Relaxed surfaces of Tl2Ag5In5S12O48 (P2/m)

Miller indices refer to the conventional cell with roughly a = 8.4 Å, b = 16.1 Å, c = 7.9 Å, beta = 92.0°. A slab's termination, or an adsorbate's site, needn't be the most stable one. Unless it was free, the lattice is the bulk crystal's, which may come from another functional.

A (001) slab (10 Ag, 10 In, 96 O, 24 S and 4 Tl atoms), relaxed in r2SCAN with the first 56 atoms held:
144
Lattice="8.2651 0 0 0 16.0274 0 0 0 29.532" pbc="T T F"
O 6.266 0 11.583
O 0.341 1.534 12.449
O 0.341 14.493 12.449
O 4.39 1.211 12.497
O 4.39 14.817 12.497
S 1.264 2.707 12.593
O 0.415 3.943 12.556
O 4.532 4.111 12.601
O 0.336 6.802 12.59
O 0.336 9.226 12.59
O 4.532 11.916 12.601
O 0.415 12.085 12.556
S 1.264 13.321 12.593
S 5.257 0 12.668
S 5.41 5.325 12.708
O 4.514 6.533 12.676
S 1.22 8.014 12.662
O 4.514 9.495 12.676
S 5.41 10.702 12.708
O 1.97 2.632 13.849
O 1.97 13.395 13.849
O 1.968 8.014 13.893
O 5.798 0 14.006
O 6.143 5.292 13.95
O 6.143 10.735 13.95
Tl 0.133 0 14.766
Ag 4.265 2.525 14.766
Ag 0.133 5.337 14.766
Ag 4.265 8.014 14.766
Ag 0.133 10.69 14.766
Ag 4.265 13.503 14.766
O 2.732 0 15.526
O 2.388 5.292 15.581
O 6.562 8.014 15.639
O 2.388 10.735 15.581
O 6.56 2.632 15.683
O 6.56 13.395 15.683
S 3.12 5.325 16.824
S 3.12 10.702 16.824
S 3.274 0 16.864
S 7.267 2.707 16.939
O 3.998 4.111 16.931
O 4.017 6.533 16.856
O 8.194 6.802 16.942
S 7.31 8.014 16.87
O 8.194 9.226 16.942
O 4.017 9.495 16.856
O 3.998 11.916 16.931
S 7.267 13.321 16.939
O 4.141 1.211 17.035
O 8.116 3.943 16.976
O 8.116 12.085 16.976
O 4.141 14.817 17.035
O 8.189 1.534 17.083
O 8.189 14.493 17.083
O 2.265 0 17.949
Tl 8.209 0 7.088
Ag 0.015 5.165 7.587
Ag 0.015 10.863 7.587
O 6.726 2.914 7.952
O 2.267 5.284 8.045
O 6.555 8.014 7.989
O 2.267 10.743 8.045
O 6.726 13.113 7.952
O 2.271 0 8.103
O 7.964 1.392 9.349
S 7.224 2.704 9.293
S 3.013 5.339 9.293
O 3.89 6.543 9.3
S 7.207 8.014 9.263
O 3.89 9.484 9.3
S 3.013 10.688 9.293
S 7.224 13.323 9.293
O 7.964 14.635 9.349
S 3.008 0 9.357
O 3.877 1.201 9.441
O 3.888 4.142 9.412
O 8.097 6.792 9.386
O 8.097 9.235 9.386
O 3.888 11.885 9.412
O 3.877 14.826 9.441
O 8.214 3.788 9.608
O 8.214 12.24 9.608
O 6.233 2.685 10.378
O 6.233 13.342 10.378
O 2.105 0 10.544
O 2.144 5.395 10.5
O 6.358 8.014 10.475
O 2.144 10.632 10.5
In 4.184 2.705 10.943
Tl 4.192 8.014 10.948
In 4.184 13.322 10.943
In 0.048 0 10.984
In 0.089 5.396 11.032
In 0.089 10.631 11.032
O 2.128 2.727 11.395
O 2.033 8.014 11.423
O 2.128 13.301 11.395
O 6.266 5.361 11.488
O 6.266 10.667 11.488
O 2.277 5.366 18.043
O 2.277 10.661 18.043
O 6.394 2.729 18.138
O 6.484 8.014 18.111
O 6.394 13.298 18.138
In 4.318 2.711 18.516
Tl 4.324 8.014 18.502
In 4.318 13.317 18.516
In 0.234 0 18.615
In 0.203 5.367 18.574
In 0.203 10.66 18.574
O 2.278 2.675 19.012
O 2.198 8.014 19.014
O 2.278 13.352 19.012
O 6.431 0 19.137
O 6.395 5.371 19.125
O 6.395 10.656 19.125
O 4.585 1.21 20.076
O 0.546 1.453 20.138
O 0.471 3.859 20.059
O 4.592 4.127 20.107
O 0.448 6.808 20.121
O 0.448 9.219 20.121
O 4.592 11.9 20.107
O 0.471 12.168 20.059
O 0.546 14.574 20.138
O 4.585 14.818 20.076
S 1.373 2.687 20.194
O 4.607 6.54 20.215
S 1.312 8.014 20.215
O 4.607 9.487 20.215
S 1.373 13.34 20.194
S 5.469 0 20.255
S 5.5 5.322 20.297
S 5.5 10.706 20.297
O 2.079 2.748 21.463
O 2.025 8.014 21.48
O 2.079 13.28 21.463
O 6.015 0 21.586
O 6.113 5.254 21.592
O 6.113 10.773 21.592
Ag 4.311 2.633 21.975
Ag 4.243 8.014 22.027
Ag 4.311 13.395 21.975

A (001) slab (10 Ag, 10 In, 96 O, 24 S and 4 Tl atoms), relaxed in r2SCAN with the first 55 atoms held:
144
Lattice="8.2651 0 0 0 16.0274 0 0 0 28.7718" pbc="T T F"
O 6.266 0 11.583
O 0.341 1.534 12.449
O 0.341 14.493 12.449
O 4.39 1.211 12.497
O 4.39 14.817 12.497
S 1.264 2.707 12.593
O 0.415 3.943 12.556
O 4.532 4.111 12.601
O 0.336 6.802 12.59
O 0.336 9.226 12.59
O 4.532 11.916 12.601
O 0.415 12.085 12.556
S 1.264 13.321 12.593
S 5.257 0 12.668
S 5.41 5.325 12.708
O 4.514 6.533 12.676
S 1.22 8.014 12.662
O 4.514 9.495 12.676
S 5.41 10.702 12.708
O 1.97 2.632 13.849
O 1.97 13.395 13.849
O 1.968 8.014 13.893
O 5.798 0 14.006
O 6.143 5.292 13.95
O 6.143 10.735 13.95
Tl 0.133 0 14.766
Ag 4.265 2.525 14.766
Ag 0.133 5.337 14.766
Ag 4.265 8.014 14.766
Ag 0.133 10.69 14.766
Ag 4.265 13.503 14.766
O 2.732 0 15.526
O 2.388 5.292 15.581
O 6.562 8.014 15.639
O 2.388 10.735 15.581
O 6.56 2.632 15.683
O 6.56 13.395 15.683
S 3.12 5.325 16.824
S 3.12 10.702 16.824
S 3.274 0 16.864
S 7.267 2.707 16.939
O 3.998 4.111 16.931
O 4.017 6.533 16.856
O 8.194 6.802 16.942
S 7.31 8.014 16.87
O 8.194 9.226 16.942
O 4.017 9.495 16.856
O 3.998 11.916 16.931
S 7.267 13.321 16.939
O 4.141 1.211 17.035
O 8.116 3.943 16.976
O 8.116 12.085 16.976
O 4.141 14.817 17.035
O 8.189 1.534 17.083
O 8.189 14.493 17.083
Tl 8.253 0 7.212
Ag 4.227 2.547 7.525
Ag 0.338 5.205 7.531
Ag 0.338 10.822 7.531
Ag 4.227 13.48 7.525
O 6.524 2.572 7.934
O 6.524 13.456 7.934
O 2.449 0 7.972
O 2.188 3.753 8.049
O 3.176 5.93 7.999
O 6.612 8.014 8.048
O 3.176 10.098 7.999
O 2.188 12.274 8.049
Ag 4.206 8.014 8.203
S 2.856 4.81 8.884
S 2.856 11.217 8.884
O 0.063 6.768 9.192
S 7.456 8.014 9.244
O 0.063 9.26 9.192
S 3.035 0 9.321
S 7.127 2.624 9.279
S 7.127 13.403 9.279
O 8.066 1.449 9.382
O 7.885 3.891 9.42
O 4.12 4.2 9.432
O 4.12 11.828 9.432
O 7.885 12.137 9.42
O 8.066 14.579 9.382
O 3.901 1.207 9.46
O 3.901 14.82 9.46
O 2.041 5.211 10.042
O 2.041 10.816 10.042
O 2.055 0 10.404
O 6.184 2.509 10.385
O 6.184 13.518 10.385
O 6.837 8.014 10.547
Tl 4.266 8.014 10.854
In 0.074 5.443 11.041
In 0.074 10.585 11.041
In 0.026 0 11.064
In 4.184 2.754 11.081
In 4.184 13.274 11.081
O 2.111 2.719 11.359
O 1.97 8.014 11.401
O 2.111 13.309 11.359
O 6.262 5.304 11.456
O 6.262 10.723 11.456
O 2.248 0 17.916
O 2.258 5.363 18.021
O 2.258 10.664 18.021
O 6.382 2.726 18.114
O 6.469 8.014 18.084
O 6.382 13.301 18.114
In 4.311 2.706 18.619
In 0.182 5.377 18.6
Tl 4.304 8.014 18.629
In 0.182 10.65 18.6
In 4.311 13.321 18.619
In 0.213 0 18.655
O 6.388 0 18.93
O 2.232 2.665 18.895
O 6.359 5.375 18.947
O 2.138 8.014 18.852
O 6.359 10.652 18.947
O 2.232 13.362 18.895
O 0.476 3.848 20.029
O 0.476 12.179 20.029
O 4.635 1.193 20.071
O 0.558 1.461 20.126
S 1.405 2.689 20.149
O 4.593 4.195 20.07
O 0.481 6.816 20.109
O 0.481 9.211 20.109
O 4.593 11.832 20.07
S 1.405 13.338 20.149
O 0.558 14.566 20.126
O 4.635 14.834 20.071
S 5.525 0 20.159
S 5.549 5.332 20.209
S 1.37 8.014 20.157
S 5.549 10.695 20.209
O 4.722 6.575 20.25
O 4.722 9.452 20.25
O 2.183 2.761 21.348
O 2.208 8.014 21.313
O 2.183 13.266 21.348
O 6.276 0 21.379
O 6.337 5.215 21.399
O 6.337 10.812 21.399

A (10-1) slab (10 Ag, 10 In, 96 O, 24 S and 4 Tl atoms), relaxed in r2SCAN with the first 53 atoms held:
144
Lattice="11.3034 0 0 0 16.0274 0 0 0 24.9512" pbc="T T F"
O 10.552 2.632 10.287
O 10.524 8.014 10.253
O 10.552 13.395 10.287
S 0.614 2.707 10.747
S 0.6 8.014 10.666
S 0.614 13.321 10.747
In 2.581 0 11.142
Ag 8.233 2.525 11.142
In 2.581 5.382 11.142
Ag 8.233 8.014 11.142
In 2.581 10.646 11.142
Ag 8.233 13.503 11.142
S 4.549 2.707 11.537
S 4.549 13.321 11.537
S 4.563 8.014 11.617
O 3.767 1.534 12.047
O 5.914 2.632 11.996
O 5.942 8.014 12.03
O 5.914 13.395 11.996
O 3.767 14.493 12.047
O 3.893 3.943 12.077
O 0.823 8.014 12.138
O 3.893 12.085 12.077
O 0.776 2.724 12.219
O 3.858 6.802 12.155
O 3.858 9.226 12.155
O 0.776 13.304 12.219
O 7.603 0 12.732
O 9.66 1.211 12.911
O 9.484 4.111 12.929
O 1.38 5.371 12.906
O 9.447 6.533 12.86
O 9.447 9.495 12.86
O 1.38 10.657 12.906
O 9.484 11.916 12.929
O 9.66 14.817 12.911
O 1.449 0 12.97
O 7.384 5.292 13.004
O 7.384 10.735 13.004
S 8.901 0 13.364
S 8.76 5.325 13.437
S 8.76 10.702 13.437
Tl 5.163 0 13.908
In 10.815 2.723 13.908
Ag 5.163 5.337 13.908
Tl 10.815 8.014 13.908
Ag 5.163 10.69 13.908
In 10.815 13.304 13.908
S 1.565 5.325 14.378
S 1.565 10.702 14.378
S 1.425 0 14.451
O 2.942 5.292 14.811
O 2.942 10.735 14.811
O 7.464 5.461 7.031
O 7.464 10.566 7.031
O 2.487 0 7.445
O 4.584 1.2 7.428
O 4.435 4.147 7.443
O 4.313 6.562 7.381
O 4.313 9.466 7.381
O 4.435 11.88 7.443
O 4.584 14.828 7.428
O 8.019 0 7.539
O 2.29 5.261 7.559
O 2.29 10.766 7.559
S 3.837 0 7.938
S 3.682 5.333 7.958
S 3.682 10.695 7.958
Tl 11.045 0 8.233
In 5.651 2.708 8.421
Ag 0.082 5.336 8.427
S 7.759 5.349 8.43
Tl 5.688 8.014 8.37
Ag 0.082 10.691 8.427
S 7.759 10.678 8.43
In 5.651 13.32 8.421
O 9.167 5.337 8.816
O 9.167 10.691 8.816
S 7.709 0 8.95
O 7.149 4.067 9.017
O 7.149 11.96 9.017
O 7.112 6.512 9.208
O 7.112 9.515 9.208
O 6.888 1.225 9.328
O 6.888 14.802 9.328
O 3.905 0 9.432
O 3.855 5.371 9.44
O 3.855 10.656 9.44
O 8.874 0 9.836
O 4.382 2.731 10.069
O 1.305 6.803 10.125
O 1.305 9.225 10.125
O 4.382 13.296 10.069
O 1.361 1.513 10.221
O 1.283 3.934 10.204
O 4.354 8.014 10.153
O 1.283 12.094 10.204
O 1.361 14.515 10.221
O 8.879 0 14.84
O 0.669 1.21 14.905
O 0.843 4.111 14.882
O 8.953 5.365 14.903
O 8.953 10.663 14.903
O 0.843 11.916 14.882
O 0.669 14.817 14.905
O 0.877 6.528 14.957
O 0.877 9.499 14.957
O 2.724 0 15.083
O 9.519 2.69 15.577
O 9.409 8.014 15.589
O 9.519 13.337 15.577
O 6.368 6.788 15.906
O 6.368 9.239 15.906
O 6.359 3.91 15.954
O 6.359 12.117 15.954
O 6.482 1.477 16.131
O 4.366 2.589 16.135
O 4.313 8.014 16.064
O 4.366 13.439 16.135
O 6.482 14.55 16.131
Ag 2.123 2.611 16.532
S 5.696 8.014 16.543
Ag 2.123 13.417 16.532
In 7.76 5.346 16.634
Ag 2.103 8.014 16.57
In 7.76 10.682 16.634
In 7.893 0 16.691
S 5.73 2.697 16.663
S 5.73 13.33 16.663
S 9.734 2.709 17.058
S 9.645 8.014 17.075
S 9.734 13.318 17.058
O 11.132 2.786 17.42
O 11.046 8.014 17.418
O 11.132 13.241 17.42
O 9.119 1.461 17.614
O 8.974 3.878 17.599
O 8.954 6.804 17.622
O 8.954 9.224 17.622
O 8.974 12.149 17.599
O 9.119 14.566 17.614
O 5.888 8.014 17.965
O 5.865 2.821 18.083
O 5.865 13.207 18.083

A (011) slab (10 Ag, 10 In, 96 O, 24 S and 4 Tl atoms), relaxed in r2SCAN with the first 82 atoms held:
144
Lattice="8.2651 0 0 -0.1327 17.7235 0 0 0 31.1272" pbc="T T F"
O 2.388 1.208 11.718
S 7.134 16.014 11.842
O 4.532 8.47 11.85
O 0.415 8.642 11.882
Ag 4.265 4.017 12.143
In 0.066 12.879 12.143
S 1.264 9.744 12.443
O 7.983 17.115 12.404
O 3.866 17.287 12.435
O 6.143 6.826 12.567
O 6.266 12.622 12.685
O 0.341 10.866 12.814
S 3.12 0.707 12.856
O 6.562 3.644 12.932
O 6.269 15.516 12.936
O 4.39 11.138 12.995
Ag 0.133 6.437 13.285
In 4.199 15.341 13.305
O 4.017 1.786 13.4
O 8.194 1.992 13.593
O 1.97 9.275 13.611
S 5.257 12.159 13.666
O 2.129 15.168 13.675
O 2.273 0.228 13.978
S 7.31 3.119 14.045
O 2.388 6.13 14.042
O 4.39 13.327 14.028
O 0.341 13.64 14.123
In 0.199 0.022 14.44
Ag 4.265 8.981 14.486
O 8.194 4.184 14.628
O 4.017 4.464 14.665
S 1.264 14.639 14.754
O 5.798 11.588 14.876
O 6.258 17.519 14.893
O 6.491 2.588 15.169
S 3.12 5.57 15.152
O 0.415 15.773 15.248
O 6.56 8.492 15.269
O 4.532 15.906 15.361
Tl 4.332 2.402 15.564
Tl 0.133 11.264 15.564
O 3.998 6.622 15.767
O 8.116 6.755 15.879
O 1.97 14.036 15.858
O 2.173 2.216 15.958
S 5.41 16.958 15.976
O 2.273 5.008 16.234
O 2.732 10.939 16.251
S 7.267 7.889 16.373
O 4.646 0.34 16.463
O 0.469 0.62 16.499
Ag 4.265 13.547 16.641
In 0.199 4.782 16.687
O 8.189 8.888 17.004
S 1.353 1.685 17.082
O 6.39 4.576 17.15
O 4.141 9.2 17.099
O 6.143 16.398 17.085
O 0.469 2.812 17.534
O 6.401 7.36 17.453
S 3.274 10.368 17.461
O 6.56 13.253 17.517
O 4.646 3.019 17.727
In 4.332 7.186 17.822
Ag 0.133 16.09 17.842
O 4.141 11.39 18.133
O 2.101 1.16 18.195
O 2.262 7.011 18.191
S 5.543 4.097 18.271
O -0.076 11.662 18.314
O 2.265 9.905 18.442
O 2.388 15.701 18.56
O 4.665 5.24 18.692
O 0.547 5.412 18.724
S 7.267 12.784 18.684
Ag 4.398 0.787 18.985
In 0.199 9.649 18.985
O 8.116 13.886 19.246
S 1.396 6.514 19.285
O 3.998 14.057 19.277
O 6.276 3.596 19.409
O 2.071 9.604 7.384
O 3.574 7.712 7.46
S 2.831 8.727 8.229
Tl 4.192 5.532 8.446
O 6.473 11.668 8.407
Tl 8.091 14.304 8.604
O 1.808 4.919 9.108
O 3.819 9.464 9.072
O 7.975 9.905 9.128
O 1.938 7.934 9.184
S 7.136 11.075 9.528
O 2.228 14.127 9.642
In 0.027 7.979 9.962
O 8.058 12.113 10.149
O 0.041 3.674 10.182
O 6.202 7.643 10.247
O 3.843 12.425 10.215
S 1.097 4.703 10.365
O 6.244 10.603 10.624
S 3.004 13.549 10.72
O 6.446 16.501 10.683
O 0.379 5.997 10.761
In 4.173 10.441 10.915
O 4.428 6.194 10.995
Ag 0.182 1.708 11.166
O 2.118 10.197 11.331
O 3.916 14.558 11.321
S 5.344 7.267 11.439
O 8.052 14.887 11.449
O 1.974 4.312 11.479
O 2.137 13.013 11.815
O 6.438 9.36 19.534
O 0.52 7.631 19.709
O 4.354 8.196 19.727
S 3.184 15.278 19.701
O 6.646 0.459 19.756
Ag 8.209 2.348 19.814
O 6.427 12.306 19.803
O 4.081 16.347 20.128
In 4.361 12.174 20.151
O 2.138 5.977 20.418
S 5.402 8.956 20.5
O 2.332 11.839 20.506
O 7.941 16.35 20.456
O 2.311 14.85 20.859
O 4.756 10.192 21.036
O 0.481 10.404 20.995
S 7.174 17.572 20.966
In 0.263 14.443 21.214
Ag 4.23 6.283 21.251
O 0.065 0.853 21.389
O 5.85 8.099 21.583
S 1.44 11.363 21.596
O 4.619 13.24 21.983
O 6.267 17.231 22.016
O 0.705 12.552 22.109
O 6.805 14.265 22.348
O 2.156 10.713 22.69
S 5.681 13.556 23.038
Ag 4.218 11.124 23.367
O 6.134 12.22 23.525
O 5.114 14.383 24.052
